Relaxed structures from a DFT study of an N dangling bond (backed by three Ga) near the interface of Al2O3 on GaN(0001)

They can include metastable forms and reference structures, such as a clean host or a free molecule. Learned potentials proposed many of the starting structures, and made any amorphous part.

A periodic cell (Al104Ga150H7N150O158, net moment 1 μB), relaxed in HSE06:
569
Lattice="11.037 11.47 0 -11.92 11.47 0 -0.3313 -0.3754 23.6772" pbc="T T T"
N -3.619 5.501 0.045
N 0.793 10.09 0.039
N -4.059 16.97 0.044
N 0.353 21.556 0.039
N 2.527 4.011 0.075
N -0.526 4.792 0.126
N -3.179 13.929 0.117
N 8.295 13.93 0.116
N 2.083 15.476 0.079
N -0.966 16.257 0.125
N 4.747 6.27 0.172
N -4.517 8.558 0.154
N 6.96 8.556 0.154
N -7.576 9.367 0.188
N 3.904 9.367 0.187
N -5.379 11.644 0.237
N 6.098 11.645 0.238
N -0.105 13.16 0.197
N 4.305 17.739 0.172
N 1.682 7.064 0.258
N -1.435 7.837 0.291
N -2.323 10.892 0.282
N 9.152 10.888 0.281
N 1.242 18.532 0.257
N -1.875 19.304 0.292
N 0.339 1.693 0.398
Ga -8.935 10.63 0.743
Ga 2.545 10.629 0.743
Ga -6.756 12.956 0.674
Ga 4.717 12.956 0.675
Ga -9.737 13.673 0.698
Ga 1.717 13.666 0.703
Ga -4.565 15.211 0.675
Ga 6.908 15.213 0.675
Ga -1.024 3.031 0.777
Ga 1.224 5.244 0.803
Ga -1.905 6.011 0.803
Ga -4.925 6.754 0.773
Ga 3.48 7.577 0.82
Ga 0.341 8.36 0.835
Ga -5.812 9.83 0.828
Ga 5.667 9.831 0.828
Ga -0.513 11.339 0.799
Ga -1.445 14.481 0.773
Ga -7.607 15.944 0.751
Ga 3.867 15.942 0.752
Ga 0.783 16.713 0.802
Ga -2.344 17.475 0.802
Ga -5.365 18.223 0.772
Ga 3.038 19.046 0.821
Ga -0.099 19.824 0.835
Ga -0.961 22.783 0.804
Ga -2.795 9.088 0.884
Ga 8.682 9.083 0.883
Ga -3.619 12.203 0.853
Ga 7.86 12.203 0.854
N 2.119 2.207 2.681
N -0.984 2.983 2.735
N 4.306 4.494 2.714
N 1.227 5.266 2.745
N -4.949 6.791 2.733
N 6.53 6.79 2.732
N -8.939 10.625 2.709
N 2.54 10.626 2.708
N -0.525 11.377 2.741
N -6.734 12.915 2.665
N 4.743 12.916 2.666
N 1.671 13.675 2.674
N -1.418 14.446 2.724
N -4.525 15.202 2.676
N 6.952 15.203 2.676
N 3.863 15.964 2.715
N 0.786 16.735 2.744
N -1.867 6.021 2.754
N 3.436 7.567 2.757
N 0.353 8.334 2.77
N -2.756 9.095 2.807
N 8.721 9.092 2.807
N -5.831 9.858 2.764
N 5.647 9.858 2.764
N -3.631 12.165 2.779
N 7.846 12.165 2.78
N -2.308 17.488 2.753
N 2.995 19.036 2.758
N -0.088 19.801 2.77
N -0.97 22.837 2.753
Ga -8.485 12.406 3.346
Ga 2.99 12.409 3.343
Ga -6.281 14.689 3.332
Ga 5.196 14.689 3.333
Ga 0.352 1.7 3.353
Ga 2.549 3.983 3.364
Ga -0.537 4.758 3.392
Ga -3.639 5.502 3.36
Ga 4.762 6.277 3.358
Ga 1.672 7.048 3.394
Ga -1.421 7.808 3.391
Ga -4.522 8.571 3.405
Ga 6.955 8.57 3.406
Ga -7.61 9.36 3.373
Ga 3.868 9.361 3.373
Ga 0.796 10.116 3.402
Ga -2.299 10.887 3.399
Ga 9.174 10.883 3.404
Ga -5.411 11.658 3.368
Ga 6.065 11.658 3.368
Ga -0.088 13.17 3.36
Ga -3.194 13.958 3.371
Ga 8.279 13.958 3.376
Ga 2.106 15.449 3.362
Ga -0.979 16.223 3.388
Ga -4.08 16.972 3.36
Ga 4.321 17.746 3.359
Ga 1.231 18.515 3.395
Ga -1.863 19.275 3.39
Ga 0.357 21.58 3.407
N 0.348 1.694 5.315
N 2.54 3.985 5.322
N -0.535 4.751 5.344
N -3.63 5.518 5.313
N 4.759 6.291 5.312
N 1.664 7.043 5.342
N -1.416 7.809 5.341
N -4.512 8.588 5.348
N 6.966 8.588 5.348
N -7.612 9.357 5.324
N 3.866 9.357 5.324
N 0.785 10.107 5.346
N -2.293 10.882 5.347
N 9.184 10.881 5.35
N -5.402 11.653 5.317
N 6.076 11.653 5.318
N -8.495 12.406 5.304
N 2.982 12.407 5.303
N -0.093 13.164 5.318
N -3.18 13.941 5.327
N 8.297 13.941 5.33
N -6.277 14.695 5.293
N 5.201 14.695 5.294
N 2.098 15.454 5.321
N -0.977 16.22 5.341
N -4.071 16.988 5.312
N 4.318 17.761 5.312
N 1.223 18.512 5.343
N -1.857 19.278 5.341
N 0.344 21.575 5.349
Ga 4.315 4.501 5.927
Ga -6.733 12.919 5.949
Ga 4.744 12.919 5.949
Ga 3.873 15.97 5.927
Ga -0.087 -0.083 5.992
Ga 2.103 2.201 5.973
Ga -0.969 2.963 5.977
Ga 1.225 5.262 5.99
Ga -1.868 6.025 5.967
Ga -4.948 6.796 5.95
Ga 6.53 6.795 5.95
Ga -8.046 7.567 5.952
Ga 3.432 7.568 5.952
Ga 0.345 8.322 5.987
Ga -2.733 9.093 5.974
Ga 8.745 9.091 5.975
Ga -5.844 9.871 5.958
Ga 5.634 9.87 5.958
Ga -8.933 10.63 5.976
Ga 2.545 10.63 5.975
Ga -0.528 11.387 5.993
Ga -3.631 12.152 5.962
Ga 7.846 12.152 5.964
Ga 1.663 13.671 5.974
Ga -1.411 14.433 5.978
Ga -4.514 15.209 5.951
Ga 6.964 15.21 5.953
Ga 0.783 16.73 5.988
Ga -2.309 17.494 5.966
Ga -0.097 19.79 5.989
N 2.096 2.201 7.934
N -0.959 2.953 7.939
N -4.066 3.741 7.901
N 4.313 4.512 7.87
N -1.871 6.022 7.917
N -4.938 6.814 7.894
N 6.541 6.814 7.894
N -8.052 7.574 7.901
N 3.427 7.574 7.901
N 0.348 8.313 7.941
N -2.713 9.092 7.924
N -5.847 9.882 7.905
N 5.632 9.882 7.905
N -8.945 10.63 7.924
N 2.533 10.63 7.923
N -11.994 11.376 7.948
N -0.515 11.376 7.949
N -3.627 12.141 7.914
N 7.852 12.141 7.915
N -6.745 12.922 7.895
N 4.733 12.922 7.895
N 1.655 13.671 7.935
N -1.4 14.423 7.939
N -4.507 15.211 7.9
N 3.871 15.982 7.87
N -2.312 17.491 7.916
N -0.094 19.783 7.941
N -3.155 20.561 7.924
N 1.217 5.261 7.96
N 0.776 16.73 7.959
Ga -2.741 2.455 8.537
Ga 2.571 3.979 8.542
Ga -6.71 6.3 8.489
Ga 4.769 6.3 8.488
Ga -4.501 8.617 8.513
Ga 6.978 8.617 8.514
Ga -7.615 9.365 8.538
Ga 3.864 9.365 8.538
Ga -3.182 13.925 8.537
Ga -6.286 14.706 8.503
Ga 5.192 14.706 8.503
Ga 2.129 15.449 8.543
Ga 0.349 1.67 8.628
Ga -0.574 4.749 8.578
Ga -3.636 5.529 8.557
Ga 1.677 7.057 8.575
Ga -1.412 7.789 8.583
Ga -10.688 10.084 8.612
Ga 0.791 10.084 8.612
Ga -2.284 10.881 8.576
Ga 9.195 10.881 8.576
Ga -5.408 11.674 8.553
Ga 6.07 11.673 8.553
Ga -8.497 12.403 8.582
Ga 2.981 12.403 8.583
Ga -0.092 13.14 8.629
Ga -1.015 16.219 8.578
Ga -4.077 16.999 8.556
Ga 1.236 18.526 8.575
Ga -1.854 19.258 8.584
N -6.695 6.32 10.412
N 4.784 6.321 10.411
N -4.488 8.67 10.445
N 6.99 8.67 10.445
N -6.288 14.728 10.428
N 5.19 14.728 10.428
N -2.737 2.46 10.473
N 2.6 3.979 10.503
N -3.664 5.535 10.518
N -1.407 7.755 10.537
N -7.625 9.378 10.478
N 3.854 9.378 10.478
N -2.259 10.888 10.523
N 9.22 10.888 10.523
N -5.432 11.721 10.5
N 6.047 11.721 10.5
N -8.521 12.399 10.537
N 2.957 12.399 10.538
N -3.178 13.929 10.472
N 2.159 15.448 10.504
N -4.105 17.005 10.518
N -1.849 19.224 10.537
N 0.346 1.638 10.625
N -0.602 4.746 10.552
N 1.7 7.03 10.559
N -10.674 10.02 10.577
N 0.805 10.02 10.577
N -0.095 13.108 10.626
N -1.044 16.216 10.552
N 1.258 18.5 10.559
Ga -4.087 3.721 11.048
Ga 1.224 5.218 11.004
Ga -4.528 15.191 11.047
Ga 0.782 16.688 11.003
Ga -1.004 2.932 11.141
Ga 4.377 4.558 11.07
Ga -4.965 6.874 11.067
Ga 6.514 6.874 11.067
Ga -7.986 7.589 11.082
Ga 3.493 7.589 11.082
Ga -2.703 9.111 11.088
Ga 8.775 9.111 11.088
Ga -5.846 9.925 11.058
Ga 5.633 9.925 11.058
Ga -1.445 14.402 11.141
Ga 3.936 16.028 11.071
Ga 2.124 2.217 11.202
Ga -8.938 10.616 11.207
Ga 2.54 10.616 11.208
Ga -3.638 12.146 11.164
Ga 7.841 12.146 11.164
Ga -6.772 12.994 11.164
Ga 4.707 12.994 11.163
Ga 1.682 13.687 11.203
Ga -1.944 6.023 11.27
Ga 0.34 8.238 11.251
Ga -11.986 11.272 11.294
Ga -0.508 11.272 11.294
Ga -2.385 17.493 11.27
Ga -0.101 19.708 11.251
H -3.597 12.112 12.704
H 7.881 12.111 12.704
O 1.093 5.034 12.835
O -4.887 7.394 12.83
O 6.592 7.395 12.83
O 0.652 16.504 12.835
O -7.589 7.511 12.882
O 3.891 7.512 12.882
O -2.397 8.966 12.918
O -6.146 9.998 12.874
O 5.334 9.999 12.874
O -7.122 13.408 12.936
O 4.36 13.405 12.936
O -4.605 14.843 12.87
O 6.873 14.844 12.871
O -7.158 16.247 12.919
O 4.319 16.245 12.92
O -2.837 20.436 12.918
O 1.839 2.463 13.042
O 1.397 13.934 13.043
O -1.085 3.009 13.079
O -2.442 6.14 13.133
O -0.241 10.711 13.092
O -8.919 10.839 13.093
O 2.56 10.84 13.095
O -1.527 14.479 13.078
O -2.883 17.61 13.132
O -0.682 22.182 13.091
O 0.229 7.855 13.161
O -0.212 19.326 13.161
Al -3.33 7.678 13.66
Al -6.32 14.776 13.742
Al 5.158 14.774 13.743
Al -3.77 19.149 13.66
Al 0.509 3.592 13.787
Al -6.177 8.387 13.802
Al 5.303 8.387 13.802
Al 0.066 15.063 13.787
Al -2.757 2.907 13.884
Al 4.035 6.078 13.912
Al 0.837 6.38 13.939
Al -7.311 10.894 13.938
Al 4.169 10.894 13.937
Al -3.199 14.377 13.883
Al 3.592 17.548 13.912
Al 0.396 17.85 13.938
Al -0.904 9.208 14.065
Al -1.344 20.679 14.065
Al -10.346 11.139 14.308
Al 1.132 11.137 14.31
Al -9.081 13.871 14.527
Al 2.393 13.871 14.531
O -3.265 12.805 14.748
O 8.213 12.805 14.749
O -0.289 5.239 14.829
O 2.433 6.202 14.753
O -4.507 8.625 14.848
O 6.974 8.625 14.848
O -0.731 16.708 14.826
O 1.991 17.671 14.754
Al -2.141 5.743 14.913
Al -2.583 17.212 14.912
O -7.221 9.423 14.972
O 4.26 9.424 14.972
O -6.389 11.943 15.008
O 5.089 11.944 15.01
O -7.799 15.055 15.001
O 3.678 15.052 15.003
O -6.391 6.868 15.054
O 5.089 6.868 15.054
O -1.837 7.629 15.102
O -2.278 19.098 15.102
O 0.421 0.784 15.178
O -2.509 4.027 15.177
O 0.709 9.625 15.234
O -2.032 10.252 15.21
O 9.449 10.253 15.211
O -8.877 12.22 15.221
O 2.599 12.22 15.224
O -0.023 12.254 15.176
O -5.264 14.449 15.221
O 6.213 14.449 15.222
O -2.95 15.496 15.177
O 0.268 21.097 15.233
O 1.354 3.146 15.354
Al -1.774 11.977 15.366
Al 9.706 11.979 15.367
O 0.907 14.616 15.356
Al -4.897 12.645 15.583
Al 6.581 12.644 15.584
O -3.951 5.947 15.664
O -4.392 17.417 15.663
Al -3.51 9.642 15.932
Al 7.971 9.641 15.933
Al -4.975 7.329 16.119
Al 6.505 7.329 16.12
Al -4.017 4.225 16.287
Al -4.458 15.695 16.287
Al 2.426 6.494 16.502
O -4.218 11.095 16.546
O 7.26 11.094 16.546
Al -7.42 12.311 16.497
Al 4.059 12.312 16.498
Al 1.983 17.961 16.503
Al 0.628 1.981 16.636
Al -0.157 5.076 16.632
Al 0.183 13.446 16.636
Al -0.6 16.538 16.628
Al -7.408 9.159 16.66
Al 4.074 9.161 16.66
Al -7.576 15.427 16.728
Al 3.903 15.426 16.73
O -1.148 1.461 16.831
O -8.891 8.217 16.839
O 2.591 8.219 16.84
O -1.592 12.922 16.834
O 0.749 6.513 16.885
Al 0.973 9.085 16.887
O 0.308 17.971 16.888
Al 0.532 20.56 16.887
O -1.747 5.83 16.959
Al -1.864 7.613 17.021
O -2.188 17.296 16.958
Al -2.304 19.079 17.022
O -3.51 8.282 17.078
O 7.97 8.28 17.078
O -5.769 12.903 17.198
O 5.71 12.903 17.2
O -6.152 8.055 17.349
O 5.329 8.057 17.349
O -8.102 13.835 17.289
O 3.376 13.834 17.294
O 3.229 5.215 17.41
O -0.715 8.902 17.437
O -5.999 15.986 17.37
O 5.479 15.986 17.371
O 2.788 16.684 17.411
O -1.155 20.369 17.437
O 0.004 3.568 17.508
O -7.502 10.753 17.458
O 3.978 10.754 17.46
O -0.447 15.031 17.509
O -2.972 3.824 17.77
O -3.413 15.292 17.77
Al -1.921 2.461 18.024
Al -2.361 13.93 18.024
Al -4.771 11.83 18.066
Al 6.709 11.83 18.067
O -10.415 12.868 18.124
O 1.059 12.867 18.123
O -9.932 9.852 18.471
O 1.547 9.85 18.472
Al -2.419 5.361 18.696
O -3.424 12.652 18.749
O 8.057 12.651 18.747
Al -2.859 16.828 18.697
O -1.785 7.223 19
Al -8.621 13.794 18.976
Al 2.86 13.795 18.982
O -2.227 18.683 18.998
Al -6.412 7.683 19.065
Al 5.068 7.684 19.064
Al -1.208 9.309 19.118
Al -1.646 20.785 19.115
O -5.572 10.796 19.246
O 5.907 10.796 19.248
Al -10.39 11.449 19.206
Al 1.087 11.448 19.204
Al -6.03 16.111 19.197
Al 5.448 16.112 19.198
O -0.635 11.024 19.315
O -1.076 22.499 19.311
Al 0.308 3.477 19.384
O 2.136 3.68 19.356
O -0.775 4.966 19.445
Al 2.928 5.324 19.375
O -6.833 6.016 19.418
O 4.647 6.016 19.416
O -7.74 8.816 19.423
O 3.741 8.817 19.425
O -2.798 10.122 19.369
O 8.683 10.12 19.37
Al -7.391 10.654 19.356
Al 4.089 10.655 19.357
Al -0.134 14.94 19.383
O 1.692 15.15 19.356
Al 2.485 16.794 19.375
O -0.922 2.208 19.499
O 1.669 6.646 19.458
O -1.363 13.671 19.501
O -1.215 16.429 19.452
O 1.227 18.115 19.459
O -8.527 12.075 19.599
O 2.948 12.073 19.6
O -3.946 5.205 19.707
Al 1.937 8.449 19.652
Al -2.063 11.975 19.682
Al 9.419 11.982 19.687
O -7.114 14.75 19.676
O 4.364 14.75 19.679
O -4.386 16.672 19.707
Al 1.493 19.919 19.652
Al -0.203 6.669 19.816
Al -0.645 18.137 19.815
O -4.992 8.105 19.945
O 6.488 8.105 19.945
Al -4.37 9.692 19.873
Al 7.111 9.693 19.874
O 0.108 8.503 20.083
O -0.336 19.973 20.08
O -10.332 11.178 21.128
O 1.137 11.188 21.137
O 0.536 3.645 21.306
O 3.048 5.139 21.302
O -7.505 10.621 21.322
O 3.973 10.624 21.323
O 0.093 15.098 21.312
O 2.604 16.607 21.304
O -2.606 12.103 21.413
O 8.862 12.103 21.411
O -5.189 13.573 21.354
O 6.29 13.577 21.354
O -9.446 8.647 21.472
O 2.034 8.653 21.47
O 2.96 13.756 21.549
O -6.117 16.249 21.538
O 5.361 16.251 21.538
O -2.518 3.862 21.591
O -0.705 6.32 21.556
O -4.239 9.759 21.641
O 7.241 9.758 21.642
O -8.518 13.756 21.55
Al -6.684 14.42 21.559
Al 4.795 14.421 21.561
O -2.959 15.33 21.59
O -1.144 17.789 21.557
Al -3.879 5.132 21.653
O -3.464 6.923 21.73
O -6.655 7.645 21.749
O 4.825 7.645 21.748
O -1.453 9.264 21.746
Al -8.76 11.926 21.671
Al 2.719 11.926 21.676
Al -4.32 16.602 21.653
O -3.904 18.392 21.729
O -1.892 20.734 21.748
Al 0.474 9.594 21.767
Al 0.032 21.065 21.766
Al 2.232 3.646 21.858
Al -0.874 4.522 21.919
Al -4.853 8.071 21.893
Al 6.628 8.071 21.892
Al -3.577 13.609 21.907
Al 7.904 13.609 21.906
Al 1.792 15.115 21.864
Al -1.314 15.992 21.918
Al 4.476 5.899 21.987
Al -7.822 9.006 22.008
Al 3.659 9.007 22.009
Al 4.033 17.369 21.988
Al -1.855 7.528 22.143
Al -2.715 10.479 22.14
Al 8.765 10.481 22.138
Al -2.295 18.998 22.143
H 1.347 6.715 22.917
H -5.674 11.236 22.895
H 5.804 11.238 22.897
H -0.459 12.765 22.856
H 0.908 18.185 22.916
N -8.824 11.982 23.65
N 2.65 11.984 23.653
N -6.662 14.339 23.656
N 4.814 14.339 23.656
